Relaxed structures from a DFT study of these cases:
- a Si dangling bond (backed by three O) near the interface of SiO2 on the polar faces of 4H-SiC
- a Si dangling bond (backed by three O) with added Cl near the interface of SiO2 on the polar faces of 4H-SiC

They can include metastable forms and reference structures, such as a clean host or a free molecule. Learned potentials proposed many of the starting structures, and made any amorphous part.

A periodic cell (C91ClH7O63Si120), relaxed in r2SCAN:
282
Lattice="11.0972 0 0 -0.4268 11.089 0 -0.8096 0.6209 25.9901" pbc="T T T"
C 4.062 4.631 0.504
C 4.933 1.631 0.643
C 3.17 7.624 0.621
C 7.96 1.04 0.731
C 0.97 5.3 0.721
C 6.157 6.861 0.694
C 8.276 9.026 0.696
C 10.85 0.111 0.756
C 1.886 2.381 0.754
C 10.012 3.05 0.779
C 7.033 3.889 0.773
C 9.182 6.066 0.811
C 0.183 8.288 0.797
C 5.303 9.814 0.777
C 2.317 10.559 0.752
Si 3.626 2.895 1.23
Si 2.754 5.851 1.164
Si 6.596 2.174 1.343
Si 5.738 5.128 1.29
Si 7.852 7.32 1.347
Si 4.877 8.083 1.327
Si 1.896 8.817 1.336
Si 7.033 10.32 1.264
Si 1.459 0.66 1.373
Si 0.605 3.578 1.377
Si 8.737 4.316 1.385
Si -0.225 6.584 1.43
Si 9.983 9.498 1.37
Si 4.033 11.041 1.357
Si 9.633 1.364 1.488
C 2.751 5.843 3.121
C 6.595 2.151 3.231
C 3.621 2.897 3.159
C 5.729 5.111 3.191
C 7.876 7.319 3.23
C 4.878 8.071 3.212
C 1.906 8.805 3.226
C 7.035 10.311 3.186
C 4.035 11.035 3.236
C 1.469 0.668 3.254
C 9.602 1.388 3.324
C 0.619 3.609 3.256
C 8.736 4.356 3.258
C -0.221 6.572 3.284
C 10.001 9.521 3.253
Si 5.31 3.387 3.839
Si 2.341 4.125 3.817
Si 4.449 6.341 3.819
Si 1.498 7.072 3.847
Si 6.592 8.571 3.832
Si 6.172 0.429 3.856
Si 3.185 1.178 3.852
Si 0.211 1.895 3.915
Si 8.299 2.632 3.886
Si 10.446 4.844 3.887
Si 7.439 5.594 3.851
Si 9.582 7.804 3.884
Si 3.607 9.306 3.861
Si 0.62 10.026 3.875
Si 8.727 10.751 3.893
C 5.314 3.382 5.741
C 2.345 4.127 5.731
C 7.443 5.597 5.744
C 4.455 6.344 5.726
C 1.495 7.074 5.744
C 6.591 8.567 5.733
C 6.171 0.418 5.751
C 3.186 1.174 5.757
C 0.202 1.898 5.791
C 8.298 2.633 5.767
C 10.444 4.85 5.767
C 9.586 7.808 5.767
C 3.609 9.305 5.757
C 0.623 10.031 5.771
C 8.726 10.756 5.775
Si 1.483 0.67 6.401
Si 9.58 1.397 6.385
Si 6.587 2.139 6.377
Si 3.614 2.894 6.385
Si 0.641 3.63 6.38
Si 8.729 4.363 6.372
Si 5.731 5.113 6.36
Si 2.764 5.845 6.381
Si -0.215 6.58 6.37
Si 7.866 7.329 6.362
Si 4.886 8.068 6.37
Si 1.909 8.8 6.388
Si 10.012 9.533 6.397
Si 7.017 10.279 6.394
Si 4.039 11.028 6.389
C 5.729 5.116 8.245
C -0.21 6.586 8.247
C 7.864 7.337 8.239
C 1.482 0.675 8.292
C 9.579 1.396 8.258
C 6.584 2.132 8.261
C 3.616 2.89 8.286
C 0.647 3.632 8.26
C 8.733 4.362 8.25
C 2.762 5.846 8.281
C 4.889 8.068 8.267
C 1.91 8.801 8.28
C 10.013 9.54 8.282
C 7.016 10.284 8.287
C 4.037 11.025 8.287
Si 6.995 3.863 8.842
Si 9.165 6.119 8.831
Si 7.876 0.923 8.918
Si 4.885 1.657 8.942
Si 1.913 2.406 8.928
Si 10.042 3.112 8.854
Si 4.036 4.613 8.922
Si 1.056 5.351 8.914
Si 6.167 6.836 8.892
Si 3.191 7.57 8.92
Si 0.2 8.305 8.903
Si 8.299 9.051 8.906
Si 5.311 9.788 8.924
Si 2.334 10.528 8.917
Si -0.661 11.271 8.91
C 10.054 3.102 10.716
C 6.987 3.855 10.694
C 9.165 6.126 10.681
C 7.88 0.929 10.831
C 1.911 2.416 10.836
C 4.041 4.616 10.832
C 1.055 5.349 10.825
C 6.169 6.835 10.792
C 3.196 7.573 10.828
C 0.195 8.301 10.793
C 8.298 9.052 10.802
C 5.312 9.789 10.831
C 2.329 10.53 10.806
C -0.665 11.281 10.803
C 4.883 1.657 10.873
Si 8.735 4.361 11.112
Si 1.475 0.681 11.416
Si 5.774 5.099 11.401
Si -0.254 6.567 11.405
Si 7.884 7.306 11.398
Si 1.898 8.805 11.423
Si 10.016 9.549 11.402
Si 7.023 10.286 11.448
Si 9.59 1.433 11.458
Si 6.608 2.171 11.459
Si 3.604 2.908 11.511
Si 0.607 3.628 11.464
Si 2.767 5.85 11.466
Si 4.905 8.066 11.473
Si 4.024 11.004 11.484
C 8.742 4.347 12.836
C 1.481 0.684 13.274
C 5.818 5.088 13.285
C -0.28 6.54 13.308
C 7.904 7.279 13.296
C 1.878 8.802 13.296
C 10.019 9.566 13.271
C 7.024 10.288 13.339
C 9.588 1.461 13.438
C 6.623 2.185 13.393
C 0.568 3.633 13.419
C 2.786 5.866 13.376
C 4.924 8.061 13.421
C 4.022 10.987 13.406
C 3.587 2.93 13.481
Si 7.64 5.446 13.812
Si 8.36 2.887 13.894
Si 10.199 4.801 13.864
Si 4.557 6.305 13.943
Si 1.423 7.081 13.911
Si 9.601 7.822 13.855
Si 0.62 10.051 13.893
Si 8.734 10.787 13.937
Si 6.17 0.436 13.972
Si 3.168 1.153 13.973
Si 0.23 1.88 14.002
Si 5.355 3.421 13.981
Si 6.668 8.536 13.981
Si 3.555 9.222 14.036
Si 2.245 4.204 14.062
C 8.723 4.416 15.161
H 1.263 7.158 15.359
O 9.552 7.957 15.486
O 0.671 10.217 15.541
O 6.049 0.453 15.589
O 2.965 1.028 15.605
O 5.536 3.636 15.616
O 4.793 6.165 15.576
O 7.006 8.578 15.615
O 3.302 8.945 15.646
O 8.746 10.537 15.571
O 0.437 1.665 15.665
O 1.97 4.494 15.678
Si 8.509 9.025 16.141
Si 1.537 0.547 16.231
H 8.706 4.455 16.247
Si 5.173 4.913 16.547
Si 6.234 0.776 17.146
H 10.402 1.72 17.081
Si 2.39 5.127 17.123
O 2.472 6.744 17.12
Si 3.089 8.251 17.112
O 7.45 1.827 17.299
O 3.863 4.529 17.408
O 6.233 5.306 17.707
O 4.574 8.247 17.731
O 8.812 8.977 17.704
O 4.895 1.469 17.763
O 1.233 11.502 17.831
O 10.012 1.494 17.939
O 6.131 10.445 17.865
O 2.093 9.096 18.072
Si 8.62 2.152 18.369
O 1.491 4.577 18.356
O 8.771 3.775 18.491
Si 5.61 9.099 18.612
O 8.966 6.485 18.682
Si 8.423 7.999 18.926
Si 1.485 10.32 18.942
O 6.815 8.098 19.005
Si 4.54 2.216 19.16
O 2.973 2.584 19.279
Si 5.922 5.021 19.301
O 5.461 3.496 19.444
Si 8.752 5.074 19.46
O 0.069 10.021 19.65
Si 1.849 3.667 19.669
O 8.153 1.458 19.758
O 4.882 9.583 19.956
O 7.285 5.188 20.137
Cl 4.588 6.278 20.145
O 0.493 2.948 20.2
O 2.513 10.657 20.168
O 4.956 1.175 20.314
O 9.068 8.576 20.277
O 9.842 4.871 20.626
Si 4.065 10.763 20.669
Si -0.998 9.694 20.817
O 2.372 4.564 20.932
Si 8.651 1.159 21.263
Si -0.533 3.582 21.301
O 9.248 10.986 21.297
O 9.479 2.479 21.727
O 1.043 6.67 21.767
O -0.218 9.026 22.072
O 7.334 0.911 22.191
Si 1.614 5.211 22.209
O 4.517 10.644 22.221
O 0.363 4.192 22.529
Si 0.195 7.633 22.757
Si 5.615 11.508 23.062
O 9.958 6.804 23.203
O 2.503 5.481 23.535
O 5.211 1.556 23.823
O 1.145 7.914 24.045
O 8.822 4.465 24.099
O 4.129 3.699 24.227
O 9.761 2.034 24.313
O 5.069 5.992 24.306
O 3.937 8.189 24.264
O 6.677 8.244 24.274
O 2.384 10.119 24.329
O 8.709 10.376 24.328
O 6.162 10.65 24.305
O -0.002 11.242 24.326
O 2.618 1.589 24.365
Si 9.585 5.88 24.469
Si 3.677 5.169 24.611
Si 4.077 2.201 24.747
Si 5.318 7.513 24.815
Si 2.441 8.563 24.762
Si 7.317 9.668 24.832
Si 1.497 11.323 24.899
Si 9.631 11.628 24.882
Si 8.794 3.124 25.041
O 7.441 2.143 25.321
O -0.098 5.665 25.281
O 8.547 6.77 25.352
H 0.995 3.014 25.648
H 6.254 4.497 25.668
H -0.646 8.862 25.691
H 4.461 10.446 25.675

A periodic cell (C91ClH7O63Si120), relaxed in HSE06:
282
Lattice="11.0972 0 0 -0.4268 11.089 0 -0.8096 0.6209 25.9901" pbc="T T T"
C 4.056 4.629 0.517
C 3.163 7.622 0.637
C 7.96 1.045 0.744
C 4.933 1.629 0.659
C 0.965 5.298 0.733
C 6.15 6.86 0.712
C 8.269 9.029 0.711
C 10.847 0.112 0.779
C 1.884 2.379 0.773
C 10.01 3.05 0.803
C 7.029 3.889 0.79
C 9.18 6.066 0.817
C 0.179 8.288 0.816
C 5.302 9.814 0.791
C 2.314 10.559 0.771
Si 3.626 2.893 1.245
Si 2.748 5.848 1.18
Si 5.732 5.127 1.304
Si 4.872 8.084 1.341
Si 7.03 10.325 1.282
Si 1.456 0.66 1.393
Si 6.594 2.174 1.363
Si 0.603 3.577 1.397
Si 8.734 4.318 1.402
Si -0.23 6.583 1.447
Si 7.849 7.32 1.358
Si 1.891 8.817 1.354
Si 9.978 9.498 1.387
Si 4.032 11.04 1.372
Si 9.63 1.363 1.51
C 2.748 5.841 3.131
C 6.592 2.15 3.246
C 3.619 2.896 3.17
C 5.725 5.11 3.203
C 7.873 7.318 3.24
C 4.875 8.071 3.223
C 1.903 8.804 3.24
C 7.032 10.312 3.199
C 4.033 11.034 3.249
C 1.466 0.666 3.27
C 9.6 1.387 3.343
C 0.617 3.607 3.272
C 8.733 4.356 3.272
C -0.224 6.57 3.298
C 9.997 9.52 3.267
Si 5.307 3.386 3.849
Si 2.34 4.124 3.827
Si 4.445 6.34 3.828
Si 6.589 8.571 3.84
Si 6.169 0.428 3.868
Si 3.183 1.177 3.863
Si 0.209 1.894 3.928
Si 8.296 2.632 3.897
Si 10.443 4.842 3.898
Si 7.435 5.594 3.86
Si 1.496 7.07 3.856
Si 9.579 7.803 3.893
Si 3.604 9.306 3.871
Si 0.616 10.024 3.886
Si 8.723 10.749 3.905
C 5.312 3.38 5.748
C 2.343 4.125 5.737
C 7.44 5.595 5.749
C 4.452 6.343 5.731
C 1.493 7.072 5.75
C 6.588 8.565 5.738
C 6.169 0.416 5.758
C 3.183 1.172 5.763
C 0.2 1.896 5.8
C 8.295 2.631 5.775
C 10.442 4.848 5.774
C 9.583 7.806 5.773
C 3.606 9.304 5.763
C 0.62 10.028 5.778
C 8.722 10.753 5.783
Si 1.481 0.668 6.406
Si 9.578 1.395 6.388
Si 6.584 2.137 6.38
Si 3.612 2.893 6.39
Si 0.64 3.628 6.383
Si 8.726 4.361 6.375
Si 5.728 5.111 6.362
Si 2.762 5.843 6.385
Si -0.216 6.578 6.372
Si 7.863 7.327 6.364
Si 4.884 8.067 6.372
Si 1.907 8.797 6.391
Si 10.009 9.531 6.401
Si 7.013 10.277 6.398
Si 4.036 11.026 6.393
C 5.726 5.114 8.244
C -0.211 6.583 8.246
C 7.861 7.335 8.237
C 1.48 0.672 8.293
C 9.577 1.393 8.258
C 6.581 2.128 8.261
C 3.614 2.887 8.287
C 0.646 3.63 8.259
C 8.731 4.359 8.251
C 2.76 5.843 8.281
C 4.887 8.066 8.266
C 1.908 8.798 8.28
C 10.011 9.537 8.283
C 7.014 10.282 8.288
C 4.035 11.023 8.288
Si 10.041 3.108 8.848
Si 6.991 3.86 8.836
Si 9.163 6.118 8.824
Si 7.874 0.92 8.917
Si 4.883 1.654 8.942
Si 1.911 2.403 8.926
Si 4.034 4.61 8.919
Si 1.054 5.348 8.911
Si 6.164 6.833 8.889
Si 3.19 7.567 8.917
Si 0.198 8.302 8.899
Si 8.296 9.048 8.903
Si 5.309 9.786 8.923
Si 2.333 10.525 8.915
Si -0.663 11.268 8.907
C 10.054 3.096 10.707
C 6.983 3.851 10.685
C 9.164 6.124 10.67
C 7.879 0.926 10.825
C 1.91 2.413 10.83
C 4.04 4.612 10.825
C 1.054 5.344 10.818
C 6.167 6.833 10.784
C 3.195 7.569 10.821
C 0.194 8.297 10.786
C 8.295 9.048 10.795
C 5.31 9.786 10.825
C 2.329 10.526 10.801
C -0.667 11.278 10.796
C 4.88 1.654 10.869
Si 8.733 4.357 11.089
Si 1.474 0.678 11.405
Si 5.772 5.096 11.39
Si -0.255 6.563 11.393
Si 7.883 7.302 11.385
Si 1.897 8.801 11.413
Si 10.015 9.545 11.389
Si 7.021 10.283 11.439
Si 9.589 1.429 11.451
Si 6.606 2.168 11.45
Si 3.603 2.905 11.504
Si 0.605 3.624 11.456
Si 2.766 5.846 11.456
Si 4.903 8.062 11.465
Si 4.022 11.001 11.479
C 8.741 4.341 12.811
C 1.479 0.68 13.261
C 5.82 5.085 13.27
C -0.281 6.532 13.291
C 7.903 7.271 13.279
C 1.877 8.797 13.283
C 10.018 9.561 13.255
C 7.021 10.284 13.327
C 9.585 1.456 13.424
C 6.623 2.183 13.38
C 0.565 3.628 13.406
C 2.786 5.861 13.361
C 4.923 8.057 13.408
C 4.021 10.982 13.399
C 3.585 2.927 13.47
Si 10.196 4.795 13.84
Si 7.642 5.439 13.789
Si 9.6 7.816 13.835
Si 8.359 2.885 13.869
Si 4.558 6.3 13.926
Si 1.422 7.075 13.893
Si 0.619 10.047 13.876
Si 8.732 10.779 13.92
Si 6.17 0.435 13.961
Si 3.163 1.149 13.96
Si 0.227 1.875 13.988
Si 5.354 3.42 13.966
Si 2.242 4.202 14.047
Si 6.67 8.53 13.961
Si 3.553 9.216 14.024
C 8.724 4.41 15.127
H 1.262 7.148 15.341
O 9.553 7.945 15.463
O 0.667 10.213 15.519
O 8.747 10.52 15.55
O 6.057 0.463 15.577
O 2.955 1.023 15.589
O 0.432 1.657 15.648
O 5.536 3.641 15.597
O 4.794 6.16 15.557
O 7.011 8.567 15.59
O 3.299 8.936 15.632
O 1.965 4.497 15.66
Si 8.51 9.009 16.116
Si 1.53 0.538 16.211
H 8.71 4.447 16.212
Si 5.168 4.912 16.529
Si 6.229 0.777 17.136
H 10.402 1.737 17.066
Si 2.386 5.129 17.102
O 2.467 6.743 17.097
Si 3.079 8.25 17.099
O 7.451 1.814 17.305
O 3.857 4.53 17.383
O 4.895 1.478 17.748
O 6.219 5.3 17.697
O 4.554 8.258 17.735
O 8.807 8.953 17.677
O 1.226 11.482 17.811
O 10.015 1.511 17.921
O 6.109 10.445 17.853
O 2.073 9.083 18.055
O 1.495 4.585 18.341
Si 8.622 2.153 18.363
O 8.763 3.775 18.477
Si 5.602 9.102 18.607
O 8.957 6.478 18.687
Si 8.416 7.994 18.911
Si 1.479 10.309 18.927
O 6.81 8.105 18.988
Si 4.529 2.218 19.144
O 2.965 2.589 19.262
Si 5.911 5.017 19.288
O 5.442 3.498 19.435
Si 8.741 5.064 19.456
Si 1.849 3.677 19.655
O 0.074 10.019 19.656
O 8.175 1.462 19.758
O 4.893 9.587 19.96
O 7.272 5.175 20.124
Cl 4.594 6.279 20.143
O 2.519 10.644 20.143
O 0.495 2.959 20.182
O 4.941 1.175 20.294
O 9.064 8.579 20.253
O 9.821 4.848 20.625
Si 4.063 10.765 20.657
Si -1.001 9.681 20.811
O 2.371 4.57 20.919
Si 8.66 1.15 21.262
Si -0.53 3.572 21.293
O 9.241 10.967 21.296
O 9.505 2.455 21.732
O 1.044 6.658 21.781
O -0.232 9 22.064
O 7.334 0.915 22.182
Si 1.619 5.2 22.206
O 4.514 10.664 22.21
O 0.37 4.18 22.514
Si 0.195 7.621 22.766
Si 5.616 11.514 23.056
O 9.966 6.791 23.227
O 2.506 5.454 23.535
O 5.215 1.554 23.832
O 1.149 7.914 24.046
O 8.82 4.462 24.132
O 9.747 2.031 24.338
O 4.141 3.696 24.25
O 5.057 5.998 24.323
O 3.931 8.194 24.286
O 6.67 8.245 24.304
O 2.37 10.118 24.35
O 6.166 10.649 24.291
O 2.626 1.586 24.385
O 8.709 10.376 24.359
O -0.005 11.257 24.352
Si 9.584 5.875 24.494
Si 3.674 5.163 24.623
Si 4.084 2.197 24.762
Si 5.309 7.516 24.835
Si 2.435 8.565 24.778
Si 7.311 9.672 24.847
Si 1.495 11.326 24.921
Si 9.627 11.63 24.908
Si 8.789 3.121 25.071
O -0.105 5.667 25.312
O 7.438 2.145 25.358
O 8.549 6.764 25.376
H 0.993 3.008 25.669
H 6.249 4.497 25.686
H -0.65 8.863 25.712
H 4.463 10.447 25.689
